Relaxed structures from a DFT study of one NH3 molecule in hydrogenated amorphous silicon carbide (SiC:H) with 42% H (modelled as Si40C44H60)

They can include metastable forms, forms that only their symmetry keeps from distorting, and reference structures, such as a clean host or a free molecule. Many lattices were held, and may come from another functional. Learned potentials proposed many of the starting structures, and made any amorphous part.

A cell of the film with one added NH3 (44 C, 63 H, 1 N and 40 Si atoms), relaxed in r2SCAN+rVV10:
148
Lattice="11.2553 -0.079 0.1815 -0.0796 11.4437 -0.0946 0.1815 -0.0948 11.2771" pbc="T T T"
C 0.774 3.005 0.025
Si 0.359 6.792 0.004
C 6.572 2.834 0.346
C 1.969 5.92 0.333
H 9.553 5.562 0.529
C 1.66 0.104 0.579
H 1.724 8.864 0.66
H 3.248 3.602 0.844
Si 7.85 1.588 0.961
C 9.335 2.812 0.991
Si 1.896 4.196 0.96
H 2.653 6.492 0.97
H 4.311 9.989 0.977
Si 8.794 8.046 1.081
H 4.424 1.705 1.177
H 6.284 3.473 1.196
Si 10.983 11.27 1.172
H 7.682 5.814 1.374
Si 10.967 2.066 1.542
H 8.917 3.713 1.45
C 10.632 7.641 1.513
C 8.004 9.72 1.572
H 6.94 9.473 1.711
C 7.701 6.769 1.919
H 11.155 8.522 1.892
H 6.669 7.116 2
Si 2.348 0.757 2.229
C 4.16 1.427 2.199
H 10.584 6.943 2.364
H 5.363 10.38 2.483
C 7.365 0.969 2.728
H 0.436 5.027 2.735
C 0.843 1.874 2.793
H 4.022 4.189 2.755
C 1.473 4.644 2.763
H 7.678 4.663 2.88
H 8.071 6.629 2.938
C 10.42 10.798 2.949
Si 5.518 0.36 3.002
H 2.097 5.501 3.038
Si 8.479 10.914 2.991
H 9.257 4.309 3.29
Si 4.304 2.885 3.409
N 8.28 4.227 3.582
H 2.087 10.085 3.736
C 1.993 11.177 3.728
H 9.31 2.144 3.766
H 9.625 8.157 3.793
Si 1.411 3.183 3.897
Si 0.337 0.523 3.973
Si 7.763 2.361 3.96
C 5.894 3.094 4.321
Si 10.123 9.464 4.296
H 8.153 4.801 4.422
H 6.039 5.867 4.361
H 6.955 8.214 4.586
C 2.972 2.464 4.674
C 5.01 0.322 4.835
C 8.615 10.411 4.835
Si 3.136 0.581 5.088
H 3.269 5.424 5.122
H 5.187 10.772 5.11
Si 5.689 4.71 5.245
H 0.84 8.557 5.321
H 9.895 4.862 5.439
Si 7.588 9.084 5.621
Si 5.855 1.791 5.673
Si 0.075 3.064 5.747
C 7.777 1.847 5.766
H 10.178 6.634 5.766
C 11.168 8.995 5.79
C 10.955 1.063 5.921
C 3.917 4.966 5.882
Si 9.092 0.487 6.084
H 0.202 9.972 6.164
Si 3.216 3.271 6.31
C 9.895 4.133 6.251
H 4.379 8.321 6.492
H 6.2 10.963 6.607
Si 8.239 3.406 6.712
H 3.986 5.687 6.702
C 6.791 4.729 6.783
Si 10.173 7.703 6.801
C 6.533 9.954 6.795
C 2.553 0.247 6.91
H 2.467 8.974 6.895
C 4.762 2.351 7.134
C 1.466 3.058 7.079
H 10.164 4.72 7.138
C 8.371 8.096 7.097
Si 1.014 1.208 7.251
H 2.756 7.135 7.48
Si 5.21 8.996 7.522
Si 7.263 6.486 7.701
H 0.165 6.113 7.806
Si 2.603 10.09 7.847
C 8.758 0.024 7.875
Si 3.955 0.867 8.028
H 1.237 3.606 8.003
H 8.575 2.894 8.062
Si 5.733 3.678 8.07
Si 7.838 9.845 8.081
H 7.914 0.673 8.17
H 2.328 5.737 8.399
C 10.944 6.959 8.362
H 10.466 9.782 8.399
C 4.368 10.478 8.377
H 9.57 0.306 8.534
C 2.684 6.775 8.513
C 5.884 7.524 8.585
H 8.326 4.473 8.752
H 6.692 2.91 8.899
C 0.479 0.857 9.04
C 8.155 5.507 9.041
H 2.997 2.664 9.141
Si 1.163 7.706 9.224
C 4.755 4.696 9.304
Si 4.428 6.536 9.267
H 10.82 1.356 9.401
H 3.768 4.242 9.432
C 1.566 9.56 9.351
H 10.199 3.104 9.487
Si 11.236 10.456 9.477
C 3.285 1.701 9.586
Si 9.649 6.356 9.649
H 7.528 5.463 9.946
C 7.128 9.959 9.885
H 9.257 8.626 10.003
Si 5.316 10.582 9.987
Si 6.972 8.124 10.11
H 4.093 1.948 10.279
H 5.26 4.504 10.263
H 5.522 0.554 10.479
Si 1.688 1.375 10.471
C 8.783 7.765 10.471
H 2.607 5.801 10.623
H 4.348 6.901 10.693
H 7.248 3.369 10.878
Si 10.588 3.524 10.861
C 10.467 5.358 10.994
C 10.235 10.369 11.039
H 4.418 8.601 11.087
Si 2.398 9.865 11.053
H 5.84 2.356 11.174
C 4.25 9.679 11.207
Si 8.342 10.68 11.241
H 6.237 7.666 11.309
H 10.385 9.307 11.258

A cell of the film with one added NH3 (44 C, 63 H, 1 N and 40 Si atoms), relaxed in r2SCAN+rVV10:
148
Lattice="11.3069 0.6532 0.2007 0.643 11.8084 0.0345 0.1989 0.0314 11.1319" pbc="T T T"
C 1.906 6.937 0.062
H 3.011 6.905 0.089
Si 8.895 5.301 0.339
H 11.001 6.328 0.348
C 3.955 2.869 0.421
H 3.041 10.444 0.449
C 10.302 12.223 0.509
H 3.558 1.874 0.634
Si 9.05 2.169 0.787
C 7.134 2.305 0.773
H 1.572 6.164 0.753
Si 5.648 5.465 0.948
H 5.365 6.933 0.942
Si 1.445 8.588 0.884
C 10.845 9.36 1.001
Si 6.539 0.604 1.222
C 10.309 6.187 1.19
H 1.516 4.329 1.428
C 7.409 5.163 1.62
H 5.552 10.285 1.626
H 5.192 0.734 1.8
Si 3.94 4.061 1.844
C 8.163 8.294 1.795
H 10.855 5.544 1.885
Si 10.062 7.93 1.966
Si 10.067 11.007 1.968
H 2.987 1.067 2.222
Si 7.479 3.387 2.287
C 2.15 4.447 2.31
C 9.284 2.849 2.514
H 10.105 3.568 2.504
C 8.219 11.455 2.515
Si 7.526 6.711 2.645
C 2.153 8.636 2.608
H 5.04 9.078 2.75
H 2.777 9.526 2.736
C 5.63 9.994 2.684
H 2 5.431 2.756
H 2.775 7.755 2.822
H 1.864 3.673 3.036
Si 7.507 9.759 2.973
H 0.466 6.487 3.108
C 3.434 1.101 3.219
H 9.409 2.155 3.347
Si 4.612 2.614 3.472
H 5.312 5.932 3.487
C 6.53 2.525 3.604
H 8.639 6.521 3.621
C 10.966 7.821 3.644
H 10.011 5.33 3.692
C 5.994 6.76 3.73
H 5.403 7.673 3.688
C 10.912 10.832 3.711
Si 0.699 8.689 3.754
Si 4.855 11.292 3.829
H 2.599 1.286 3.92
Si 7.098 0.765 4.045
H 11.479 11.747 3.957
H 11.597 5.198 4.116
N 10.649 5.281 4.493
H 8.046 4.898 4.593
H 3.821 10.56 4.625
H 3.085 5.482 4.732
C 8.096 9.63 4.868
H 10.434 4.427 5.023
C 6.173 11.92 4.958
H 9.282 1.34 5.18
C 4.495 3.191 5.239
H 1.207 8.746 5.158
Si 9.662 10.722 5.179
H 1.122 3.181 5.287
Si 6.392 3.363 5.275
C 8.451 0.647 5.355
Si 10.491 6.962 5.433
C 7.463 4.865 5.528
Si 6.627 6.534 5.465
Si 3.232 4.429 5.783
H 0.5 6.721 5.818
Si 8.393 7.987 5.786
Si 6.75 10.488 6
Si 4.893 1.493 6.06
H 9.452 3.376 6.196
C 1.601 3.609 6.177
H 5.663 9.485 6.225
H 2.627 0.661 6.276
H 5.517 6.657 6.445
C 6.522 2.142 6.651
H 1.957 2.704 6.693
Si 8.775 4.557 6.855
C 3.456 0.761 6.99
H 3.656 5.164 6.999
H 10.938 9.494 6.967
C 10.226 10.328 6.955
Si 7.76 0.852 7.102
C 10.147 5.789 7.224
H 12.036 12.422 7.155
H 11.08 2.53 7.353
H 4.332 11.554 7.352
Si 0.379 4.161 7.526
H 2.656 7.966 7.505
C 8.397 8.133 7.661
C 7.418 11.141 7.666
H 5.39 4.261 7.833
H 3.084 1.315 7.855
Si 11.042 11.676 7.974
Si 6.356 3.163 8.087
H 7.405 7.882 8.052
Si 8.748 9.854 8.093
H 11.507 8.386 8.216
C 11.053 3.137 8.262
H 6.488 6.268 8.317
C 7.986 3.993 8.432
H 3.195 10.607 8.475
Si 9.659 7.005 8.576
C 2.756 7.908 8.601
C 8.975 0.998 8.669
H 0.477 2.013 8.735
H 2.501 4.329 8.782
H 3.815 7.688 8.807
C 1.525 4.815 8.924
H 4.549 2.139 9.069
Si 9.394 2.912 9.086
C 11.218 7.909 9.17
Si 2.363 9.659 9.237
Si 6.466 11.908 9.216
C 5.617 1.964 9.268
Si 7.248 5.494 9.324
H 5.133 11.263 9.337
Si 1.612 6.637 9.394
C 11.874 10.833 9.387
H 1.106 4.363 9.841
H 4.965 4.927 9.898
C 9.125 9.792 9.932
C 8.569 6.57 10.133
Si 10.861 9.419 10.198
H 0.886 0.813 10.294
Si 9.169 11.654 10.282
C 5.927 4.756 10.405
H 6.686 8.6 10.643
Si 0.911 11.298 10.634
H 3.573 3.301 10.707
Si 5.892 2.896 10.832
C 9.756 3.605 10.827
C 7.365 11.585 10.793
H 10.854 3.707 10.883
Si 8.134 8.361 10.925
H 7.191 10.532 11.013
C 2.331 10.105 11.095

A cell of the film with one added NH3 (44 C, 63 H, 1 N and 40 Si atoms), relaxed in r2SCAN+rVV10:
148
Lattice="11.3069 0.6532 0.2007 0.643 11.8084 0.0345 0.1989 0.0314 11.1319" pbc="T T T"
C 1.931 6.922 0.086
H 3.036 6.908 0.109
C 3.999 2.872 0.399
Si 8.943 5.295 0.356
H 3.046 10.421 0.541
H 3.61 1.873 0.608
H 11.148 6.18 0.623
C 10.329 12.203 0.563
Si 9.096 2.175 0.804
C 7.176 2.302 0.779
H 1.62 6.133 0.768
Si 5.675 5.466 0.921
H 5.394 6.936 0.912
Si 1.452 8.549 0.95
C 10.851 9.305 1.074
Si 6.572 0.607 1.238
C 10.311 6.122 1.329
H 1.527 4.373 1.47
C 7.425 5.162 1.609
H 5.532 10.287 1.657
H 5.221 0.737 1.803
Si 3.963 4.072 1.817
C 8.166 8.289 1.84
Si 10.075 10.961 2.025
Si 10.053 7.87 2.053
H 3.016 1.112 2.225
H 10.644 5.48 2.152
Si 7.509 3.389 2.29
C 2.195 4.479 2.328
C 9.301 2.859 2.523
C 8.228 11.446 2.546
H 10.09 3.607 2.609
Si 7.495 6.698 2.655
C 2.132 8.54 2.691
C 5.619 10.01 2.718
H 2.074 5.468 2.771
H 5.024 9.099 2.808
H 2.772 7.665 2.874
H 2.746 9.434 2.85
Si 7.493 9.762 3.007
H 1.885 3.739 3.075
C 3.482 1.144 3.214
H 9.398 2.143 3.339
H 0.424 6.287 3.286
H 0.644 1.298 3.397
H 5.278 5.879 3.442
Si 4.654 2.649 3.461
C 6.558 2.528 3.607
H 8.597 6.506 3.627
H 5.315 7.618 3.624
C 5.93 6.723 3.706
C 10.986 7.686 3.812
C 10.894 10.705 3.777
Si 4.857 11.33 3.849
H 2.673 1.368 3.927
Si 0.698 8.583 3.87
H 11.435 11.634 4.036
Si 7.111 0.77 4.071
N 0.19 1.157 4.298
H 7.993 4.969 4.569
H 10.019 5.389 4.589
H 3.788 10.627 4.631
H 11.234 2.734 4.843
H 3.319 5.642 4.842
H 0.886 0.778 4.938
C 8.041 9.628 4.911
H 0.99 4.183 5.011
C 6.162 11.948 4.997
H 9.34 1.248 5.147
C 4.528 3.225 5.229
Si 9.637 10.679 5.218
Si 6.423 3.376 5.269
Si 10.078 6.729 5.257
H 1.227 8.649 5.269
C 8.466 0.62 5.364
C 7.44 4.902 5.518
Si 6.482 6.511 5.476
H 1.602 2.775 5.847
Si 3.302 4.489 5.793
Si 8.207 7.982 5.818
C 1.537 3.867 5.91
Si 6.726 10.523 6.046
Si 4.91 1.546 6.079
H 9.516 3.438 6.103
H 2.642 0.744 6.315
H 5.623 9.545 6.307
H 5.336 6.543 6.417
C 6.565 2.16 6.646
Si 8.838 4.596 6.757
H 10.93 9.463 6.991
C 10.241 10.315 6.988
H 0.807 11.729 7.024
Si 7.801 0.864 7.106
C 3.42 0.991 7.05
H 3.681 5.059 7.107
C 10.247 5.908 7.118
H 11.121 2.56 7.284
Si 0.46 4.218 7.422
H 2.727 7.996 7.553
H 3.013 1.767 7.707
C 8.388 8.148 7.681
C 7.447 11.164 7.693
H 4.219 11.895 7.672
H 5.491 4.298 7.825
Si 11.082 11.654 8.012
Si 6.454 3.199 8.074
H 7.426 7.908 8.145
Si 8.764 9.865 8.12
C 11.127 3.189 8.178
H 6.554 6.287 8.316
H 11.568 8.445 8.256
C 8.097 4.043 8.381
H 0.574 2.081 8.639
Si 9.707 7.054 8.557
C 2.806 7.916 8.649
H 3.234 10.617 8.564
C 9.035 1.013 8.678
H 2.516 4.318 8.794
C 1.548 4.832 8.886
H 3.861 7.69 8.87
H 4.645 2.188 9.028
Si 9.482 2.942 9.058
C 11.26 7.927 9.18
Si 6.514 11.942 9.23
C 5.705 1.997 9.256
Si 7.325 5.505 9.311
Si 2.398 9.653 9.309
Si 1.648 6.638 9.41
C 11.906 10.814 9.444
H 5.17 11.32 9.355
H 1.059 4.375 9.767
H 5.042 4.916 9.853
C 9.157 9.792 9.961
C 8.65 6.572 10.133
H 0.906 0.797 10.329
Si 10.887 9.4 10.25
Si 9.209 11.661 10.312
C 5.995 4.759 10.381
H 3.624 3.296 10.677
H 6.73 8.57 10.666
Si 0.932 11.285 10.69
Si 5.949 2.905 10.83
C 9.815 3.598 10.818
C 7.4 11.594 10.805
H 10.911 3.703 10.902
Si 8.181 8.363 10.953
H 7.211 10.54 11.01
C 2.34 10.082 11.177

A cell of the film with one added NH3 (44 C, 63 H, 1 N and 40 Si atoms), relaxed in r2SCAN+rVV10:
148
Lattice="11.3069 0.6532 0.2007 0.643 11.8084 0.0345 0.1989 0.0314 11.1319" pbc="T T T"
Si 8.94 5.293 0.344
C 3.981 2.884 0.396
H 11.13 6.21 0.535
H 3.111 10.355 0.45
C 10.295 12.209 0.53
H 3.607 1.875 0.588
H 1.633 6.126 0.682
Si 9.066 2.171 0.781
C 7.155 2.306 0.775
Si 5.685 5.472 0.938
H 5.396 6.938 0.941
Si 1.466 8.553 0.867
C 10.858 9.308 1.063
Si 6.561 0.605 1.231
H 1.447 1.348 1.199
C 10.328 6.128 1.279
H 1.545 4.395 1.428
N 0.772 0.635 1.478
C 7.441 5.16 1.614
H 5.537 10.283 1.671
H 5.221 0.738 1.816
Si 3.964 4.075 1.823
C 8.188 8.28 1.857
Si 10.076 7.862 2.039
Si 10.069 10.973 1.993
H 10.712 5.482 2.075
H 3.182 1.071 2.153
H 11.314 1.773 2.157
H 1.882 11.852 2.199
Si 7.498 3.387 2.285
C 2.195 4.509 2.298
C 9.301 2.853 2.517
C 8.224 11.45 2.539
H 10.062 3.631 2.611
C 2.154 8.543 2.601
H 2.081 5.512 2.711
Si 7.56 6.68 2.68
C 5.627 10.004 2.731
H 2.79 7.668 2.792
H 5.032 9.094 2.82
H 2.778 9.43 2.772
Si 7.504 9.765 3.016
H 1.859 3.795 3.06
C 3.49 1.126 3.195
H 0.455 6.257 3.272
H 9.385 2.154 3.352
Si 4.643 2.643 3.462
H 5.344 5.884 3.491
C 6.548 2.531 3.602
H 8.677 6.457 3.648
H 5.39 7.632 3.624
C 5.998 6.736 3.722
H 2.585 1.346 3.789
C 11.006 7.653 3.777
Si 0.734 8.586 3.797
C 10.914 10.727 3.756
Si 4.862 11.322 3.865
H 11.518 11.614 4.026
Si 7.103 0.777 4.067
H 8.062 4.938 4.563
H 3.79 10.621 4.642
H 3.292 5.627 4.787
C 8.052 9.685 4.914
H 0.934 4.277 4.961
C 6.159 11.961 5.003
H 9.3 1.353 5.177
C 4.512 3.231 5.218
H 1.314 8.728 5.162
Si 9.658 10.722 5.227
Si 6.41 3.388 5.259
C 8.47 0.659 5.359
C 7.468 4.89 5.492
Si 6.597 6.537 5.469
Si 10.402 7.213 5.607
H 1.472 2.78 5.685
Si 3.256 4.48 5.747
C 1.475 3.87 5.826
Si 8.288 8.063 5.839
Si 6.729 10.543 6.05
Si 4.891 1.559 6.076
H 9.469 3.375 6.12
H 2.611 0.783 6.293
H 11.481 7.933 6.329
H 5.64 9.543 6.292
H 5.478 6.618 6.442
C 6.546 2.175 6.641
Si 8.812 4.559 6.752
C 3.386 1.028 7.032
H 10.942 9.545 7.021
C 10.228 10.371 7.011
Si 7.788 0.885 7.112
H 3.618 5.074 7.056
C 10.171 5.847 7.063
H 0.79 11.756 7.056
H 11.088 2.552 7.272
Si 0.418 4.203 7.365
H 2.619 8.014 7.451
H 2.985 1.827 7.667
C 8.353 8.175 7.71
C 7.436 11.182 7.694
H 4.162 11.944 7.677
H 5.455 4.307 7.826
Si 6.42 3.206 8.073
Si 8.754 9.888 8.138
Si 11.067 11.687 8.055
C 11.095 3.192 8.157
H 7.378 7.951 8.155
H 11.492 8.458 8.246
H 6.528 6.295 8.324
C 8.062 4.04 8.384
C 2.74 7.935 8.543
H 3.151 10.63 8.453
H 0.545 2.096 8.62
Si 9.658 7.043 8.553
C 9.004 1.036 8.687
H 2.475 4.322 8.729
H 3.803 7.712 8.726
C 1.51 4.842 8.814
H 4.609 2.192 9.037
Si 9.456 2.944 9.052
C 11.208 7.92 9.165
Si 2.346 9.668 9.235
Si 6.487 11.951 9.223
C 5.672 2.005 9.253
Si 7.297 5.506 9.31
Si 1.615 6.65 9.333
H 5.143 11.324 9.331
C 11.862 10.823 9.478
H 1.016 4.396 9.697
H 5.019 4.934 9.88
C 9.131 9.798 9.978
H 0.858 0.768 10.066
C 8.622 6.566 10.132
Si 10.867 9.407 10.239
Si 9.188 11.666 10.312
C 5.978 4.767 10.394
H 3.606 3.312 10.676
H 6.713 8.567 10.704
Si 5.93 2.913 10.825
C 9.801 3.598 10.811
Si 0.976 11.345 10.753
C 7.369 11.599 10.799
H 10.899 3.695 10.889
Si 8.17 8.364 10.965
H 7.178 10.545 11
H 3.235 6.95 11.14
C 2.13 6.953 11.133
C 2.38 10.071 11.09

A cell of the film with one added NH3 (44 C, 63 H, 1 N and 40 Si atoms), relaxed in r2SCAN+rVV10:
148
Lattice="11.3069 0.6532 0.2007 0.643 11.8084 0.0345 0.1989 0.0314 11.1319" pbc="T T T"
Si 8.937 5.312 0.417
C 3.986 2.901 0.466
H 3.056 10.414 0.478
H 11.142 6.214 0.617
C 10.314 12.227 0.617
H 3.593 1.905 0.677
H 1.694 6.134 0.712
C 7.166 2.324 0.841
Si 9.088 2.197 0.866
Si 1.454 8.561 0.926
Si 5.678 5.496 1.021
H 5.375 6.959 1.031
C 10.853 9.322 1.123
Si 6.55 0.633 1.301
C 10.332 6.139 1.353
H 1.537 4.408 1.484
C 7.439 5.182 1.685
H 5.557 10.314 1.716
H 5.212 0.773 1.897
Si 3.953 4.098 1.885
C 8.228 8.293 1.973
H 10.703 5.484 2.148
Si 10.095 7.87 2.127
Si 10.066 10.989 2.072
H 3.001 1.101 2.259
C 2.189 4.555 2.349
Si 7.499 3.405 2.357
C 9.296 2.869 2.595
C 8.221 11.472 2.601
H 10.085 3.618 2.688
H 2.082 5.573 2.723
C 2.149 8.577 2.655
Si 7.576 6.69 2.767
H 5.028 9.117 2.848
H 2.743 9.487 2.806
C 5.629 10.026 2.775
H 2.809 7.722 2.854
H 1.849 3.87 3.133
Si 7.504 9.784 3.086
C 3.428 1.141 3.264
H 9.394 2.142 3.402
H 0.487 6.269 3.363
Si 4.606 2.654 3.515
H 5.338 5.924 3.556
C 6.521 2.555 3.659
H 8.688 6.436 3.731
H 5.414 7.674 3.684
C 6.003 6.766 3.792
C 10.902 10.735 3.83
H 2.579 1.339 3.943
C 11.031 7.662 3.853
Si 0.739 8.607 3.866
Si 4.841 11.342 3.903
Si 7.087 0.806 4.125
H 11.509 11.627 4.072
H 8.041 4.96 4.633
H 3.797 10.612 4.692
H 3.266 5.652 4.85
H 0.908 4.292 5.024
C 8.034 9.712 4.981
C 6.137 11.991 5.047
H 9.281 1.381 5.233
H 1.329 8.751 5.227
C 4.486 3.252 5.274
Si 6.382 3.415 5.313
Si 9.635 10.746 5.29
C 8.454 0.686 5.42
Si 6.594 6.566 5.538
C 7.446 4.911 5.561
H 1.454 2.797 5.744
Si 10.402 7.235 5.672
Si 3.232 4.5 5.805
C 1.453 3.886 5.889
Si 8.29 8.09 5.898
Si 4.87 1.583 6.129
Si 6.71 10.579 6.099
H 9.451 3.395 6.189
H 2.579 0.843 6.329
H 5.616 9.579 6.317
H 11.472 7.959 6.407
H 5.477 6.666 6.516
C 6.521 2.208 6.699
Si 8.796 4.583 6.815
C 3.363 1.033 7.074
H 3.597 5.093 7.115
C 10.156 5.867 7.128
H 10.894 9.562 7.095
C 10.178 10.387 7.076
Si 7.76 0.917 7.168
H 11.069 2.559 7.339
H 12.052 12.426 7.287
Si 0.396 4.213 7.427
H 2.337 8.034 7.446
H 4.137 11.914 7.663
H 2.981 1.797 7.761
C 8.35 8.19 7.766
C 7.402 11.224 7.75
H 5.452 4.354 7.883
Si 6.41 3.246 8.13
Si 11.013 11.714 8.081
C 11.079 3.2 8.224
H 7.38 7.958 8.199
Si 8.696 9.908 8.214
H 11.44 8.47 8.315
H 6.519 6.313 8.4
H 5.032 9.356 8.354
C 8.054 4.071 8.45
H 3.67 7.674 8.537
C 2.609 7.934 8.51
H 3.117 10.628 8.486
Si 9.629 7.06 8.62
H 0.532 2.108 8.687
C 8.981 1.059 8.754
H 2.455 4.35 8.789
C 1.48 4.85 8.878
H 4.617 2.24 9.109
Si 9.438 2.969 9.122
C 11.164 7.936 9.238
H 5.573 8.051 9.187
N 5.567 9.072 9.174
C 5.682 2.058 9.316
Si 2.305 9.66 9.256
Si 6.462 12.004 9.284
Si 7.289 5.527 9.392
Si 1.561 6.654 9.385
H 5.069 11.516 9.4
C 11.827 10.833 9.486
H 0.998 4.392 9.762
H 5.009 4.948 9.958
H 5.035 9.366 9.993
C 9.097 9.823 10.059
C 8.608 6.59 10.211
H 0.875 0.807 10.336
Si 10.827 9.415 10.309
Si 9.157 11.694 10.384
C 5.97 4.798 10.473
H 3.614 3.324 10.741
Si 0.907 11.298 10.714
Si 5.935 2.941 10.899
C 9.799 3.62 10.877
H 10.896 3.724 10.945
C 7.336 11.63 10.863
H 6.727 8.562 11.037
H 7.147 10.571 11.046
H 3.24 7.009 11.127
Si 8.181 8.379 11.099
C 2.337 10.084 11.132
C 2.135 6.98 11.164

A cell of the film with one added NH3 (44 C, 63 H, 1 N and 40 Si atoms), relaxed in r2SCAN+rVV10:
148
Lattice="11.3069 0.6532 0.2007 0.643 11.8084 0.0345 0.1989 0.0314 11.1319" pbc="T T T"
N 4.088 11.829 0.165
C 3.98 2.971 0.436
Si 8.955 5.228 0.353
H 11.148 6.145 0.581
H 2.914 10.211 0.62
C 10.316 12.134 0.554
H 3.452 2.069 0.721
H 1.654 5.966 0.666
Si 9.102 2.114 0.798
C 7.18 2.255 0.775
Si 5.723 5.459 0.942
H 5.486 6.934 0.915
Si 1.403 8.394 0.906
C 10.82 9.207 1.067
Si 6.585 0.557 1.234
C 10.329 6.054 1.304
H 1.566 4.34 1.543
C 7.463 5.106 1.625
H 5.539 10.251 1.675
H 5.252 0.704 1.835
Si 4.003 4.134 1.875
C 8.167 8.217 1.858
Si 10.071 10.892 2.008
H 10.693 5.403 2.105
Si 10.044 7.781 2.057
H 3.062 1.019 2.205
Si 7.522 3.33 2.295
C 2.235 4.533 2.385
C 9.319 2.785 2.523
C 8.237 11.388 2.538
H 10.116 3.524 2.609
C 2.136 8.421 2.618
Si 7.553 6.625 2.693
H 2.748 9.323 2.743
C 5.626 9.968 2.732
H 2.084 5.545 2.755
H 2.778 7.556 2.828
H 5.021 9.063 2.82
Si 7.496 9.71 3.015
C 3.468 1.117 3.214
H 1.952 3.837 3.182
H 9.414 2.06 3.333
H 0.429 6.181 3.279
Si 4.644 2.615 3.463
H 5.329 5.842 3.509
C 6.555 2.483 3.605
H 5.399 7.591 3.643
H 8.668 6.423 3.666
C 5.995 6.685 3.738
C 10.987 7.579 3.79
Si 0.727 8.502 3.814
C 10.924 10.648 3.751
Si 4.853 11.303 3.848
H 2.615 1.326 3.884
H 11.543 11.534 3.985
Si 7.11 0.729 4.062
H 8.075 4.886 4.576
H 3.796 10.588 4.635
H 3.32 5.596 4.854
C 8.061 9.624 4.908
H 0.958 4.256 4.976
C 6.168 11.912 4.997
H 9.332 1.289 5.123
C 4.528 3.183 5.234
H 1.304 8.651 5.18
Si 9.668 10.664 5.21
C 8.499 0.61 5.337
Si 6.42 3.334 5.266
C 7.478 4.835 5.502
Si 6.599 6.479 5.481
Si 10.397 7.139 5.616
H 1.477 2.736 5.663
C 1.489 3.821 5.834
Si 3.276 4.424 5.783
Si 8.29 8.005 5.842
Si 6.749 10.496 6.037
Si 4.903 1.503 6.075
H 9.471 3.305 6.132
H 2.617 0.746 6.281
H 11.484 7.851 6.336
H 5.661 9.505 6.319
H 5.482 6.554 6.458
C 6.562 2.119 6.652
Si 8.816 4.491 6.762
C 3.391 0.972 7.028
H 10.988 9.491 6.987
C 10.257 10.302 6.985
H 0.815 11.693 7.032
Si 7.83 0.842 7.085
H 3.627 4.986 7.109
C 10.175 5.774 7.073
H 11.103 2.475 7.276
Si 0.426 4.13 7.369
H 2.653 7.94 7.487
H 2.997 1.771 7.668
C 8.367 8.119 7.713
C 7.508 11.137 7.656
H 4.158 11.879 7.662
H 5.471 4.247 7.843
Si 11.081 11.626 8.016
Si 6.429 3.142 8.092
Si 8.791 9.83 8.118
C 11.114 3.116 8.161
H 7.393 7.913 8.168
H 11.511 8.385 8.238
H 6.563 6.232 8.316
C 8.076 3.971 8.399
H 0.566 2.022 8.625
Si 9.666 6.976 8.552
C 2.762 7.841 8.579
H 3.235 10.538 8.597
C 9.037 0.973 8.685
H 2.468 4.228 8.75
C 1.506 4.756 8.824
H 3.821 7.608 8.769
H 4.609 2.119 9.045
Si 9.476 2.882 9.061
H 5.271 11.167 9.108
C 11.223 7.849 9.157
Si 6.558 11.886 9.164
C 5.67 1.943 9.278
Si 7.319 5.446 9.314
Si 1.618 6.555 9.344
Si 2.366 9.557 9.289
C 11.882 10.738 9.425
H 1.002 4.319 9.706
H 5.043 4.906 9.89
C 9.146 9.743 9.966
C 8.642 6.506 10.138
Si 10.865 9.318 10.237
H 0.908 0.675 10.337
Si 9.201 11.605 10.31
C 6 4.73 10.403
H 2.902 0.357 10.63
H 3.636 3.439 10.714
H 6.727 8.519 10.673
Si 0.907 11.171 10.692
C 9.826 3.536 10.815
C 7.381 11.544 10.791
Si 5.929 2.879 10.852
H 10.922 3.641 10.896
H 4.579 10.958 10.931
Si 8.176 8.302 10.963
H 7.201 10.489 11
H 4.43 0.667 11.088
C 2.114 6.828 11.148
H 3.22 6.868 11.158
C 2.265 9.918 11.159
